Relaxed point defects in Nb2Ti3Ge3 (P63/mcm)

Each is one defect in a periodic cell, named by the atoms that it adds and removes. Nearby atoms may have rearranged, and its site needn't be the most stable one. Unless it was free, the lattice is the bulk crystal's, which may come from another functional.

One interstitial He atom (Ge6HeNb4Ti6), relaxed in LDA with the lattice free:
17
Lattice="0 0 -5.2492 -3.7726 -6.5344 0 -3.7726 6.5344 0" pbc="T T T"
Ti -4.772 -4.801 -4.008
Ge -6.108 -2.487 -4.012
He -7.543 -0.001 -4.02
Ti -5.541 -0.001 -4.008
Ge -2.869 -0.001 -4.012
Ge -6.108 2.486 -4.012
Ti -4.772 4.8 -4.008
Nb -3.771 -2.179 -2.696
Nb -3.771 2.178 -2.696
Ge -5.197 -4.064 -1.385
Ti -6.548 -1.725 -1.389
Ge -4.69 -0.001 -1.385
Ti -1.989 -0.001 -1.39
Ti -6.548 1.724 -1.39
Ge -5.197 4.063 -1.385
Nb -3.771 -2.179 -0.077
Nb -3.771 2.178 -0.077
